Relaxed structures from a DFT study of these cases:
- pentakis(dimethylamido)tantalum adsorbed on a full inhibitor layer of acetylacetone (enol) (bound by Hacac → C5H7O2* + ½ H2; 2.7 per nm²) on bare Cu(111)
- the reaction Ta(NMe2)5 → C10H29N5Ta* + H* (by C-H scission; Ta(NMe2)5 = pentakis(dimethylamido)tantalum) at a full inhibitor layer of acetylacetone (enol) (bound by Hacac → C5H7O2* + ½ H2; 2.7 per nm²) on bare Cu(111)
- the reaction [C5H7O2]* + Ta(NMe2)5 → NMe2* + [C5H7O2]Ta(NMe2)4* (Ta(NMe2)5 = pentakis(dimethylamido)tantalum) at a full inhibitor layer of acetylacetone (enol) (bound by Hacac → C5H7O2* + ½ H2; 2.7 per nm²) on bare Cu(111)
- the reaction Ta(NMe2)5 → Ta(NMe2)4* + NMe2* (Ta(NMe2)5 = pentakis(dimethylamido)tantalum) at a full inhibitor layer of acetylacetone (enol) (bound by Hacac → C5H7O2* + ½ H2; 2.7 per nm²) on bare Cu(111)
- pentakis(dimethylamido)tantalum adsorbed on a full inhibitor layer of acetylacetone (enol) (bound by Hacac → C5H7O2* + ½ H2; 2.7 per nm²), less one molecule per cell, on bare Cu(111)
- the reaction Ta(NMe2)5 → C10H29N5Ta* + H* (by C-H scission; Ta(NMe2)5 = pentakis(dimethylamido)tantalum) at a full inhibitor layer of acetylacetone (enol) (bound by Hacac → C5H7O2* + ½ H2; 2.7 per nm²), less one molecule per cell, on bare Cu(111)
- the reaction [C5H7O2]* + Ta(NMe2)5 → NMe2* + [C5H7O2]Ta(NMe2)4* (Ta(NMe2)5 = pentakis(dimethylamido)tantalum) at a full inhibitor layer of acetylacetone (enol) (bound by Hacac → C5H7O2* + ½ H2; 2.7 per nm²), less one molecule per cell, on bare Cu(111)
- the reaction Ta(NMe2)5 → Ta(NMe2)4* + NMe2* (Ta(NMe2)5 = pentakis(dimethylamido)tantalum) at a full inhibitor layer of acetylacetone (enol) (bound by Hacac → C5H7O2* + ½ H2; 2.7 per nm²), less one molecule per cell, on bare Cu(111)

They can include metastable forms and reference structures, such as a clean host or a free molecule. Learned potentials proposed many of the starting structures, and made any amorphous part.

A slab (C25Cu108H51N5O6Ta), relaxed in r2SCAN+rVV10 with the first 54 atoms held:
196
Lattice="13.0813 0 0 -6.5407 11.3288 0 0 0 27.5" pbc="T T F"
Cu 2.907 0 6
Cu 7.267 0 6
Cu 11.628 0 6
Cu 0.727 1.259 6
Cu 5.087 1.259 6
Cu 9.448 1.259 6
Cu -1.454 2.518 6
Cu 2.907 2.518 6
Cu 7.267 2.518 6
Cu 0.727 3.776 6
Cu 5.087 3.776 6
Cu 9.448 3.776 6
Cu -1.454 5.035 6
Cu 2.907 5.035 6
Cu 7.267 5.035 6
Cu -3.634 6.294 6
Cu 0.727 6.294 6
Cu 5.087 6.294 6
Cu -1.454 7.553 6
Cu 2.907 7.553 6
Cu 7.267 7.553 6
Cu -3.634 8.811 6
Cu 0.727 8.811 6
Cu 5.087 8.811 6
Cu -5.814 10.07 6
Cu -1.453 10.07 6
Cu 2.907 10.07 6
Cu 1.454 0 8.055
Cu 5.814 0 8.055
Cu 10.174 0 8.055
Cu -0.727 1.259 8.055
Cu 3.634 1.259 8.055
Cu 7.994 1.259 8.055
Cu 1.454 2.518 8.055
Cu 5.814 2.518 8.055
Cu 10.174 2.518 8.055
Cu -0.727 3.776 8.055
Cu 3.634 3.776 8.055
Cu 7.994 3.776 8.055
Cu -2.907 5.035 8.055
Cu 1.454 5.035 8.055
Cu 5.814 5.035 8.055
Cu -0.727 6.294 8.055
Cu 3.634 6.294 8.055
Cu 7.994 6.294 8.055
Cu -2.907 7.553 8.055
Cu 1.454 7.553 8.055
Cu 5.814 7.553 8.055
Cu -5.087 8.811 8.055
Cu -0.727 8.811 8.055
Cu 3.634 8.811 8.055
Cu -2.907 10.07 8.055
Cu 1.454 10.07 8.055
Cu 5.814 10.07 8.055
Cu 6.544 1.248 10.12
Cu 2.169 1.253 10.066
Cu 10.88 1.257 10.136
Cu -0.032 2.503 10.113
Cu 4.351 2.497 10.071
Cu 8.711 2.5 10.131
Cu 10.888 3.748 10.129
Cu 2.184 3.776 10.097
Cu 6.537 3.769 10.089
Cu 0.003 5.02 10.071
Cu 4.353 5.025 10.076
Cu 8.713 5.024 10.115
Cu -2.207 6.276 10.099
Cu 2.181 6.279 10.081
Cu -0.003 7.537 10.074
Cu 4.349 7.539 10.08
Cu -2.198 8.801 10.137
Cu 2.179 8.778 10.093
Cu 6.54 8.792 10.092
Cu -4.359 10.039 10.106
Cu -0.018 10.06 10.13
Cu 4.352 10.063 10.068
Cu -2.183 11.298 10.1
Cu 2.172 11.321 10.106
Cu 6.536 11.324 10.071
Cu 6.529 6.296 10.15
Cu 8.718 7.539 10.175
Cu 2.88 0.038 12.079
Cu 0.733 1.243 12.117
Cu 5.049 1.244 12.114
Cu 2.889 2.502 12.118
Cu 7.181 2.473 12.134
Cu 5.027 3.741 12.085
Cu 0.748 3.758 12.112
Cu 9.492 3.754 12.131
Cu -1.398 5.008 12.082
Cu 7.198 5.064 12.125
Cu 0.724 6.267 12.114
Cu -1.402 7.507 12.082
Cu 0.745 8.768 12.119
Cu 5.059 8.809 12.094
Cu 2.915 9.994 12.085
Cu 7.24 10.101 12.077
Cu 5.102 11.276 12.092
Cu 9.466 1.196 12.174
Cu 2.888 5.007 12.173
Cu -3.607 6.257 12.188
Cu 5.042 6.272 12.178
Cu 2.894 7.513 12.183
Cu 7.193 7.554 12.21
Cu -3.617 8.816 12.219
Cu -1.429 10.061 12.219
Cu 0.711 11.283 12.175
Cu -1.416 2.493 12.255
H 3.604 6.239 13.128
O 7.95 3.69 13.623
O 8.098 8.496 13.914
O 8.674 0.746 14.003
O -2.401 9.48 14.004
O 11.05 2.368 14.191
O 9.596 5.974 14.163
H -0.911 5.906 14.547
H 4.838 0.643 14.765
H 0.352 1.275 14.763
H 1.975 3.673 14.838
H 3.949 7.83 14.789
H 5.839 9.747 14.849
H 5.741 2.977 14.909
C 7.673 3.819 14.882
C -5.172 9.28 14.901
H 1.352 9.865 14.946
C -2.87 10.219 14.935
C 9.216 0.199 15.019
H 3.663 3.249 15.03
H 2.114 7.561 14.956
C 11.355 1.498 15.059
H -0.098 4.445 15.067
H 7.029 1.822 15.174
C 3.123 7.272 15.226
C 9.072 5.852 15.293
H -0.162 8.014 15.305
H 2.404 2.053 15.408
C 6.698 2.831 15.427
C -0.564 5.362 15.435
H 5.291 6.009 15.418
C -4.188 10.146 15.403
C 10.479 0.503 15.531
C 2.669 3.115 15.477
C 6.548 9.248 15.525
C -1.918 11.212 15.529
C -0.324 1.517 15.595
H 6.229 8.209 15.611
C 8.173 4.829 15.682
C 1.86 10.468 15.705
H -0.972 10.712 15.744
H -0.069 2.52 15.942
H -3.027 7.642 15.916
H -1.438 5.078 16.035
N 3.311 6.327 16.089
N 0.372 6.177 16.195
H -4.465 10.792 16.227
C 4.711 5.982 16.348
C -0.023 7.569 16.302
H 1.091 10.947 16.319
H 4.236 0.367 16.424
H -0.166 0.801 16.401
C -3.636 6.857 16.356
H 2.469 9.836 16.352
H 4.29 11.218 16.351
H 6.559 2.933 16.503
H 6.516 9.738 16.499
H 7.847 4.839 16.715
N 2.639 3.599 16.845
H 4.769 4.98 16.767
H 8.548 7.3 16.798
H -0.973 7.675 16.841
H 0.733 8.149 16.837
H 5.154 6.68 17.064
H -3.089 6.366 17.167
Ta 1.712 5.267 17.296
H 4.48 2.761 17.429
H 3.063 1.788 17.841
C 3.436 2.819 17.764
H 2.881 8.036 17.853
H 0.943 2.276 18.249
N 0.331 4.273 18.391
H -0.78 2.496 18.574
H -0.689 6.094 18.691
C 0.225 2.888 18.788
H 3.42 3.259 18.764
H -1.715 4.649 18.763
N 2.404 6.253 18.877
C 2.88 7.626 18.861
C -0.725 5.052 19.015
H 3.904 7.691 19.254
H 2.244 8.265 19.49
H 0.395 2.76 19.869
H -0.638 5.039 20.112
C 2.427 5.725 20.23
H 2.018 4.717 20.259
H 3.453 5.698 20.621
H 1.836 6.356 20.907

A slab (C25Cu108H51N5O6Ta), relaxed in r2SCAN+rVV10 with the first 54 atoms held:
196
Lattice="13.0813 0 0 -6.5407 11.3288 0 0 0 27.5" pbc="T T F"
Cu 2.907 0 6
Cu 7.267 0 6
Cu 11.628 0 6
Cu 0.727 1.259 6
Cu 5.087 1.259 6
Cu 9.448 1.259 6
Cu -1.454 2.518 6
Cu 2.907 2.518 6
Cu 7.267 2.518 6
Cu 0.727 3.776 6
Cu 5.087 3.776 6
Cu 9.448 3.776 6
Cu -1.454 5.035 6
Cu 2.907 5.035 6
Cu 7.267 5.035 6
Cu -3.634 6.294 6
Cu 0.727 6.294 6
Cu 5.087 6.294 6
Cu -1.454 7.553 6
Cu 2.907 7.553 6
Cu 7.267 7.553 6
Cu -3.634 8.811 6
Cu 0.727 8.811 6
Cu 5.087 8.811 6
Cu -5.814 10.07 6
Cu -1.453 10.07 6
Cu 2.907 10.07 6
Cu 1.454 0 8.055
Cu 5.814 0 8.055
Cu 10.174 0 8.055
Cu -0.727 1.259 8.055
Cu 3.634 1.259 8.055
Cu 7.994 1.259 8.055
Cu 1.454 2.518 8.055
Cu 5.814 2.518 8.055
Cu 10.174 2.518 8.055
Cu -0.727 3.776 8.055
Cu 3.634 3.776 8.055
Cu 7.994 3.776 8.055
Cu -2.907 5.035 8.055
Cu 1.454 5.035 8.055
Cu 5.814 5.035 8.055
Cu -0.727 6.294 8.055
Cu 3.634 6.294 8.055
Cu 7.994 6.294 8.055
Cu -2.907 7.553 8.055
Cu 1.454 7.553 8.055
Cu 5.814 7.553 8.055
Cu -5.087 8.811 8.055
Cu -0.727 8.811 8.055
Cu 3.634 8.811 8.055
Cu -2.907 10.07 8.055
Cu 1.454 10.07 8.055
Cu 5.814 10.07 8.055
Cu 2.165 1.252 10.07
Cu 6.547 1.255 10.116
Cu 10.902 1.258 10.121
Cu -0.037 2.504 10.119
Cu 4.352 2.498 10.076
Cu 8.713 2.507 10.109
Cu 10.896 3.742 10.134
Cu 2.181 3.778 10.097
Cu 6.549 3.758 10.111
Cu -0.003 5.019 10.072
Cu 4.354 5.016 10.076
Cu 8.714 5.032 10.121
Cu -2.21 6.273 10.108
Cu 2.181 6.283 10.076
Cu 6.522 6.267 10.115
Cu -0.004 7.542 10.075
Cu 4.355 7.539 10.077
Cu -4.351 7.552 10.149
Cu -2.199 8.803 10.124
Cu 2.187 8.779 10.102
Cu 6.537 8.815 10.103
Cu -4.374 10.047 10.131
Cu -0.02 10.053 10.106
Cu 4.349 10.062 10.085
Cu -2.18 11.302 10.098
Cu 2.172 11.31 10.08
Cu 6.544 11.304 10.121
Cu 2.901 0.062 12.073
Cu 9.43 1.178 12.102
Cu 0.728 1.265 12.112
Cu 5.082 1.251 12.123
Cu 2.896 2.513 12.114
Cu 5.055 3.733 12.095
Cu 0.736 3.767 12.103
Cu 9.491 3.75 12.112
Cu -1.423 5.02 12.102
Cu 7.194 5.06 12.148
Cu 0.722 6.271 12.092
Cu -1.411 7.505 12.083
Cu 7.207 7.536 12.083
Cu 0.745 8.779 12.116
Cu 5.049 8.8 12.107
Cu 2.887 10.031 12.126
Cu 0.727 11.288 12.138
Cu 5.071 11.289 12.11
Cu 7.241 2.441 12.188
Cu 2.893 5.02 12.155
Cu -3.617 6.281 12.202
Cu 5.045 6.273 12.167
Cu 2.895 7.528 12.186
Cu -3.647 8.828 12.22
Cu -1.414 10.051 12.176
Cu 7.239 10.072 12.224
Cu 11.637 2.49 12.307
H 3.596 6.248 13.125
O 8.055 3.766 13.646
O -2.47 9.508 13.915
O 9.104 6.422 14.147
O 11.171 2.142 14.228
O -5.306 9.713 14.152
H 3.106 3.787 14.33
H 5.285 9.302 14.466
H -0.138 4.078 14.584
H -1.735 4.801 14.577
H 0.569 8.05 14.613
H 5.78 0.119 14.68
H 6.062 6.303 14.848
C 8.239 3.656 14.929
H 3.487 9.202 14.937
C -2.52 10.306 14.918
H -0.227 0.411 14.97
C 4.474 8.762 14.961
H 8.706 1.598 15.123
H 6.982 1.965 15.135
H 0.694 6.369 15.119
C -5.005 10.543 15.07
H 5.401 3.911 15.172
C -1.064 4.161 15.166
H 1.815 4.621 15.199
H 6.76 7.903 15.151
C 11.42 2.789 15.303
C 2.734 4.049 15.333
C 9.061 5.997 15.33
C -1.201 10.785 15.439
C 7.956 2.307 15.497
C 6.061 7.157 15.536
C 0.651 7.392 15.493
H -0.519 9.942 15.537
C -3.691 10.794 15.498
N 4.702 7.684 15.62
C 8.666 4.7 15.734
C -6.129 11.275 15.729
H 2.489 3.111 15.852
H 1.732 9.809 15.92
H -0.857 4.64 16.124
N 3.728 4.813 16.059
H -0.268 7.506 16.086
O 10.38 0.098 16.207
C 4.974 4.078 16.172
H -3.982 7.96 16.172
H 2.97 0.16 16.32
H -2.486 7.061 16.344
N 1.819 7.723 16.276
H 6.31 10.564 16.256
H 0.751 0.706 16.431
C -3.578 6.97 16.393
H -1.282 11.321 16.384
H 6.384 6.805 16.517
H 7.986 2.296 16.586
C 11.204 2.3 16.592
H 4.797 3.089 16.621
H 8.76 4.474 16.789
H 5.707 4.613 16.776
C 1.803 9.097 16.751
Ta 3.212 6.501 16.91
C 10.742 1.007 16.972
H 2.717 9.351 17.291
H -1.624 2.978 17.399
H 9.224 6.654 17.4
H 0.945 9.266 17.418
H 4.837 9.031 17.753
N 1.859 5.51 18.05
H 2.825 3.638 18.059
H 1.064 3.565 18.264
H 0.572 7.152 18.345
H -0.217 5.564 18.432
N 4.442 7.048 18.363
C 10.749 0.718 18.47
C 1.969 4.138 18.511
H 6.172 8.234 18.601
C 5.078 8.338 18.559
H 9.892 0.093 18.727
H 11.655 0.151 18.71
C 0.7 6.122 18.675
H 10.746 1.62 19.083
H 4.311 5.155 19.285
C 4.702 6.153 19.478
H 4.753 8.792 19.505
H 2.089 4.094 19.604
H 5.783 6.062 19.648
H 0.791 6.123 19.771
H 4.246 6.523 20.407

A slab (C15Cu108H21O6), relaxed in r2SCAN+rVV10 with the first 54 atoms held:
150
Lattice="13.0813 0 0 -6.5407 11.3288 0 0 0 25" pbc="T T F"
Cu 2.907 0 6
Cu 7.267 0 6
Cu 11.628 0 6
Cu 0.727 1.259 6
Cu 5.087 1.259 6
Cu 9.448 1.259 6
Cu -1.454 2.518 6
Cu 2.907 2.518 6
Cu 7.267 2.518 6
Cu 0.727 3.776 6
Cu 5.087 3.776 6
Cu 9.448 3.776 6
Cu -1.454 5.035 6
Cu 2.907 5.035 6
Cu 7.267 5.035 6
Cu -3.634 6.294 6
Cu 0.727 6.294 6
Cu 5.087 6.294 6
Cu -1.454 7.553 6
Cu 2.907 7.553 6
Cu 7.267 7.553 6
Cu -3.634 8.811 6
Cu 0.727 8.811 6
Cu 5.087 8.811 6
Cu -5.814 10.07 6
Cu -1.453 10.07 6
Cu 2.907 10.07 6
Cu 1.454 0 8.056
Cu 5.814 0 8.056
Cu 10.174 0 8.056
Cu -0.727 1.259 8.056
Cu 3.634 1.259 8.056
Cu 7.994 1.259 8.056
Cu 1.454 2.518 8.056
Cu 5.814 2.518 8.056
Cu 10.174 2.518 8.056
Cu -0.727 3.776 8.056
Cu 3.634 3.776 8.056
Cu 7.994 3.776 8.056
Cu -2.907 5.035 8.056
Cu 1.454 5.035 8.056
Cu 5.814 5.035 8.056
Cu -0.727 6.294 8.056
Cu 3.634 6.294 8.056
Cu 7.994 6.294 8.056
Cu -2.907 7.553 8.056
Cu 1.454 7.553 8.056
Cu 5.814 7.553 8.056
Cu -5.087 8.811 8.056
Cu -0.727 8.811 8.056
Cu 3.634 8.811 8.056
Cu -2.907 10.07 8.056
Cu 1.454 10.07 8.056
Cu 5.814 10.07 8.056
Cu 2.173 1.257 10.072
Cu 6.537 1.26 10.095
Cu 10.887 1.253 10.113
Cu -0.023 2.509 10.102
Cu 4.351 2.504 10.081
Cu 8.722 2.493 10.142
Cu 2.175 3.767 10.088
Cu 6.537 3.762 10.098
Cu 10.886 3.764 10.108
Cu 0.004 5.019 10.077
Cu 4.348 5.025 10.084
Cu 8.71 5.024 10.12
Cu -2.201 6.29 10.135
Cu 2.177 6.284 10.085
Cu 6.532 6.27 10.095
Cu -0.022 7.528 10.1
Cu 4.354 7.54 10.079
Cu 8.723 7.542 10.148
Cu -2.204 8.787 10.127
Cu 2.188 8.811 10.105
Cu 6.54 8.816 10.098
Cu -4.366 10.045 10.123
Cu -0.01 10.042 10.078
Cu 4.337 10.058 10.1
Cu -6.526 11.308 10.098
Cu -2.187 11.305 10.079
Cu 2.187 11.325 10.134
Cu 2.904 0.054 12.071
Cu 0.735 1.262 12.113
Cu 5.045 1.252 12.129
Cu 7.194 2.434 12.141
Cu 2.886 2.517 12.14
Cu 0.745 3.766 12.137
Cu 5.018 3.759 12.102
Cu 9.496 3.789 12.124
Cu -1.395 5.026 12.098
Cu 2.891 5.016 12.143
Cu 7.174 5.063 12.14
Cu 0.752 6.262 12.13
Cu 5.037 6.276 12.13
Cu 2.902 7.509 12.129
Cu 7.198 7.522 12.091
Cu 0.746 8.777 12.086
Cu 5.067 8.771 12.112
Cu -1.453 10.09 12.101
Cu 0.667 11.294 12.085
Cu 5.131 11.28 12.068
Cu 9.447 1.178 12.218
Cu -1.401 2.511 12.16
Cu 9.432 6.274 12.195
Cu -1.389 7.514 12.188
Cu -3.659 8.817 12.209
Cu 2.904 9.995 12.208
Cu 7.234 10.071 12.21
O 7.915 3.691 13.582
O 10.431 2.203 13.83
O -2.086 8.74 13.779
O -4.733 9.561 13.931
O 2.731 11.007 14.001
O 9.428 6.04 14.156
H 0.09 9.913 14.818
H 0.996 0.59 14.901
C 7.897 3.587 14.88
C -1.962 9.394 14.878
H 7.688 1.486 14.992
C 10.915 1.89 14.978
H -0.312 2.913 15.016
H 4.1 8.911 15.022
C -4.317 10.205 14.953
H 6.171 2.368 15.051
C 3.436 10.914 15.059
C 9.204 5.673 15.335
C 7.207 2.377 15.411
H -1.682 3.891 15.507
C -0.599 9.392 15.497
C -3.01 10.115 15.458
C 10.686 0.666 15.611
C -1.244 2.895 15.595
H -0.238 8.364 15.573
C -5.312 11.111 15.607
C 8.478 4.517 15.72
C 3.525 9.561 15.695
H 2.53 9.119 15.773
H 6.835 10.569 15.771
H -2.227 6.65 16.255
H -3.73 7.545 16.333
C -3.302 6.544 16.421
H -2.787 10.674 16.357
H 1.589 0.213 16.539
H 7.222 2.329 16.498
H -0.577 9.875 16.472
H 11.187 0.501 16.556
H -1.015 2.672 16.636
H 4.008 9.58 16.671
H 8.389 4.33 16.781
H -3.483 6.154 17.421

A slab (C15Cu108H21O6), relaxed in r2SCAN+rVV10 with the first 54 atoms held:
150
Lattice="13.0813 0 0 -6.5407 11.3288 0 0 0 25" pbc="T T F"
Cu 2.907 0 6
Cu 7.267 0 6
Cu 11.628 0 6
Cu 0.727 1.259 6
Cu 5.087 1.259 6
Cu 9.448 1.259 6
Cu -1.454 2.518 6
Cu 2.907 2.518 6
Cu 7.267 2.518 6
Cu 0.727 3.776 6
Cu 5.087 3.776 6
Cu 9.448 3.776 6
Cu -1.454 5.035 6
Cu 2.907 5.035 6
Cu 7.267 5.035 6
Cu -3.634 6.294 6
Cu 0.727 6.294 6
Cu 5.087 6.294 6
Cu -1.454 7.553 6
Cu 2.907 7.553 6
Cu 7.267 7.553 6
Cu -3.634 8.811 6
Cu 0.727 8.811 6
Cu 5.087 8.811 6
Cu -5.814 10.07 6
Cu -1.453 10.07 6
Cu 2.907 10.07 6
Cu 1.454 0 8.056
Cu 5.814 0 8.056
Cu 10.174 0 8.056
Cu -0.727 1.259 8.056
Cu 3.634 1.259 8.056
Cu 7.994 1.259 8.056
Cu 1.454 2.518 8.056
Cu 5.814 2.518 8.056
Cu 10.174 2.518 8.056
Cu -0.727 3.776 8.056
Cu 3.634 3.776 8.056
Cu 7.994 3.776 8.056
Cu -2.907 5.035 8.056
Cu 1.454 5.035 8.056
Cu 5.814 5.035 8.056
Cu -0.727 6.294 8.056
Cu 3.634 6.294 8.056
Cu 7.994 6.294 8.056
Cu -2.907 7.553 8.056
Cu 1.454 7.553 8.056
Cu 5.814 7.553 8.056
Cu -5.087 8.811 8.056
Cu -0.727 8.811 8.056
Cu 3.634 8.811 8.056
Cu -2.907 10.07 8.056
Cu 1.454 10.07 8.056
Cu 5.814 10.07 8.056
Cu 2.177 1.244 10.101
Cu 6.55 1.236 10.138
Cu 10.881 1.251 10.104
Cu -0.004 2.509 10.08
Cu 4.346 2.506 10.075
Cu 8.707 2.504 10.127
Cu 2.168 3.767 10.09
Cu 6.527 3.762 10.086
Cu 10.883 3.761 10.108
Cu -0.005 5.025 10.08
Cu 4.344 5.025 10.08
Cu 8.707 5.019 10.124
Cu -2.206 6.27 10.102
Cu 2.178 6.279 10.087
Cu 6.533 6.291 10.118
Cu 4.352 7.544 10.075
Cu 0.008 7.55 10.101
Cu -2.19 8.801 10.115
Cu 2.157 8.798 10.1
Cu 6.542 8.8 10.095
Cu -4.364 10.048 10.111
Cu 4.36 10.065 10.071
Cu -6.535 11.318 10.091
Cu -2.19 11.309 10.089
Cu 2.169 11.322 10.113
Cu 8.716 7.531 10.151
Cu 0 10.063 10.154
Cu 2.866 0.054 12.13
Cu 0.711 1.264 12.136
Cu 5.055 1.284 12.097
Cu -1.417 2.492 12.131
Cu 2.879 2.521 12.139
Cu 7.183 2.513 12.138
Cu 9.53 3.736 12.149
Cu 0.73 3.755 12.14
Cu 5.004 3.774 12.107
Cu -1.402 4.99 12.117
Cu 2.877 5.015 12.145
Cu 7.177 5.056 12.12
Cu 0.736 6.247 12.123
Cu 5.02 6.272 12.131
Cu -1.42 7.496 12.077
Cu 2.899 7.507 12.119
Cu -3.606 8.759 12.149
Cu 5.038 8.789 12.103
Cu 2.946 10.01 12.069
Cu -1.436 10.09 12.135
Cu 7.221 10.104 12.127
Cu 5.102 11.304 12.109
Cu 9.507 1.231 12.166
Cu 9.459 6.236 12.191
Cu 7.166 7.503 12.165
Cu 0.732 8.751 12.206
Cu 0.736 11.321 12.23
O 8.005 3.769 13.614
O 7.92 8.712 13.674
O -2.82 10.085 13.71
O 8.59 0.609 13.899
O 0.567 9.571 14.061
O -3.41 6.138 14.165
H 11.133 0.862 14.813
C 7.822 3.863 14.9
C 7.916 8.919 14.944
C 9.149 0.138 14.956
H 5.807 3.249 14.99
H 1.764 7.268 15.011
C -3.069 10.247 14.96
C 1.324 9.334 15.056
H 6.96 1.938 15.166
H 4.394 0.781 15.292
C 9.482 5.711 15.329
H 5.841 8.655 15.266
C 10.286 0.942 15.508
H 10.011 2 15.539
C 6.762 2.973 15.457
H 6.807 7.217 15.542
H -1.084 10.735 15.535
C -4.189 9.686 15.585
C 2.252 10.26 15.563
C 8.545 4.716 15.717
H 0.189 7.643 15.687
C 1.231 7.967 15.668
C 6.785 8.3 15.697
C -2.1 11.098 15.713
H -2.563 7.373 16.183
H -1.768 5.81 16.386
C -2.737 6.32 16.406
H 2.81 9.972 16.444
H 10.602 0.604 16.494
H 6.672 3.052 16.539
H -4.3 9.847 16.649
H 1.67 7.915 16.664
H 8.38 4.605 16.781
H 6.815 8.522 16.762
H -2.313 11.141 16.779
H -3.159 6.208 17.403

A slab (C25Cu108H51N5O6Ta), relaxed in r2SCAN+rVV10 with the first 54 atoms held:
196
Lattice="13.0813 0 0 -6.5407 11.3288 0 0 0 27.5" pbc="T T F"
Cu 2.907 0 6
Cu 7.267 0 6
Cu 11.628 0 6
Cu 0.727 1.259 6
Cu 5.087 1.259 6
Cu 9.448 1.259 6
Cu -1.454 2.518 6
Cu 2.907 2.518 6
Cu 7.267 2.518 6
Cu 0.727 3.776 6
Cu 5.087 3.776 6
Cu 9.448 3.776 6
Cu -1.454 5.035 6
Cu 2.907 5.035 6
Cu 7.267 5.035 6
Cu -3.634 6.294 6
Cu 0.727 6.294 6
Cu 5.087 6.294 6
Cu -1.454 7.553 6
Cu 2.907 7.553 6
Cu 7.267 7.553 6
Cu -3.634 8.811 6
Cu 0.727 8.811 6
Cu 5.087 8.811 6
Cu -5.814 10.07 6
Cu -1.453 10.07 6
Cu 2.907 10.07 6
Cu 1.454 0 8.055
Cu 5.814 0 8.055
Cu 10.174 0 8.055
Cu -0.727 1.259 8.055
Cu 3.634 1.259 8.055
Cu 7.994 1.259 8.055
Cu 1.454 2.518 8.055
Cu 5.814 2.518 8.055
Cu 10.174 2.518 8.055
Cu -0.727 3.776 8.055
Cu 3.634 3.776 8.055
Cu 7.994 3.776 8.055
Cu -2.907 5.035 8.055
Cu 1.454 5.035 8.055
Cu 5.814 5.035 8.055
Cu -0.727 6.294 8.055
Cu 3.634 6.294 8.055
Cu 7.994 6.294 8.055
Cu -2.907 7.553 8.055
Cu 1.454 7.553 8.055
Cu 5.814 7.553 8.055
Cu -5.087 8.811 8.055
Cu -0.727 8.811 8.055
Cu 3.634 8.811 8.055
Cu -2.907 10.07 8.055
Cu 1.454 10.07 8.055
Cu 5.814 10.07 8.055
Cu 2.175 1.249 10.107
Cu 10.889 1.249 10.117
Cu 6.544 1.257 10.088
Cu -0.002 2.508 10.082
Cu 4.349 2.505 10.066
Cu 8.72 2.488 10.136
Cu 2.183 3.792 10.101
Cu 6.533 3.761 10.087
Cu 10.883 3.76 10.102
Cu 0.01 5.036 10.091
Cu 4.321 5.026 10.094
Cu 8.704 5.026 10.122
Cu -2.219 6.277 10.106
Cu 6.511 6.275 10.087
Cu 0.004 7.509 10.08
Cu 4.318 7.541 10.079
Cu 8.731 7.53 10.134
Cu -2.191 8.807 10.103
Cu 2.183 8.785 10.095
Cu 6.549 8.816 10.083
Cu -4.369 10.055 10.125
Cu -0.013 10.051 10.087
Cu 4.344 10.065 10.084
Cu -2.185 11.306 10.085
Cu 2.203 11.309 10.15
Cu 6.547 11.307 10.119
Cu 2.19 6.31 10.179
Cu 5.087 8.748 12.016
Cu 0.685 8.758 12.044
Cu 2.907 0.047 12.116
Cu 0.776 1.266 12.11
Cu 5.07 1.272 12.088
Cu 2.905 2.545 12.132
Cu 7.203 2.456 12.128
Cu -1.46 2.577 12.101
Cu 0.756 3.795 12.103
Cu 5.006 3.772 12.085
Cu 9.496 3.769 12.129
Cu -1.433 5.031 12.09
Cu 7.173 5.063 12.098
Cu 4.992 6.29 12.086
Cu -1.434 7.503 12.072
Cu 7.233 7.514 12.07
Cu -3.641 8.739 12.146
Cu 5.056 11.232 12.086
Cu 0.7 11.308 12.084
Cu 0.744 6.27 12.22
Cu 2.888 9.962 12.156
Cu 7.287 10.011 12.222
Cu -1.414 10.065 12.153
Cu 9.443 1.207 12.268
Cu 2.869 5.069 12.315
Cu 9.433 6.265 12.278
Cu 2.776 7.435 12.989
O 12.308 1.236 13.545
O 7.925 3.749 13.577
O -2.84 9.993 13.695
H 5.066 7.032 14.02
N 2.93 9.161 13.976
H 5.056 9.183 14.13
H 0.865 9.411 14.245
H -1.12 7.254 14.288
O 7.41 9.63 14.299
O 9.569 1.364 14.412
H -1.298 4.837 14.356
O 9.304 6.217 14.351
H 5.838 5.509 14.508
H 1.456 0.755 14.564
H 5.842 2.728 14.728
C 4.161 9.431 14.712
C 1.8 9.678 14.747
H 5.329 0.304 14.806
C -0.554 1.359 14.818
H 1.835 10.772 14.802
C 7.705 3.698 14.857
C 5.397 6.446 14.885
H 7.204 1.655 14.965
H 1.237 2.444 14.951
H 3.971 3.631 14.985
C -2.808 10.263 14.957
H 4.241 10.49 14.97
C 0.876 1.437 15.189
H -0.043 3.892 15.175
C -0.622 4.806 15.23
C 6.781 2.611 15.283
N 0.238 5.968 15.269
C -0.595 7.154 15.258
H 6.213 7.011 15.357
H -0.004 8.05 15.416
H -0.737 10.063 15.42
C 10.134 1.377 15.531
C 8.925 5.808 15.471
Ta 2.266 6.049 15.456
C -5.213 9.747 15.463
C -1.521 10.821 15.474
H 4.21 8.845 15.633
H 3.121 2.279 15.721
C 11.531 1.444 15.764
C 8.22 4.607 15.755
N 4.296 6.191 15.778
H 1.777 9.271 15.767
C -3.881 10.082 15.811
C 3.454 3.309 15.889
H -1.373 7.097 16.026
H -1.276 4.772 16.117
H 1.055 1.224 16.24
N 2.332 4.192 16.163
H 6.582 2.604 16.355
H -3.496 7.645 16.373
H 6.093 10.326 16.502
H -1.602 11.187 16.497
H 8.401 0.681 16.611
H 6.425 8.606 16.553
C 6.894 9.59 16.608
H 4.158 3.293 16.728
C 9.196 6.678 16.68
C 9.284 1.293 16.784
H 11.852 1.506 16.797
H 7.952 4.457 16.794
H 5.547 4.949 16.94
H -3.692 10.271 16.861
H 8.951 2.297 17.056
C 4.86 5.794 17.063
N 1.998 7.174 17.11
H -3.167 6.185 17.342
H 8.28 6.821 17.259
H 3.898 8.086 17.261
H 1.406 2.791 17.442
C 1.673 3.852 17.411
H 0.763 4.435 17.543
H 5.451 6.609 17.507
H 9.851 0.886 17.621
H 0.052 6.476 17.577
H 7.369 9.706 17.582
H 4.083 5.515 17.775
C 2.944 8.064 17.772
H 2.551 9.092 17.805
C 0.786 7.195 17.924
H 0.324 8.193 17.92
H 2.333 4.046 18.27
H 3.105 7.749 18.812
H 1.035 6.962 18.967
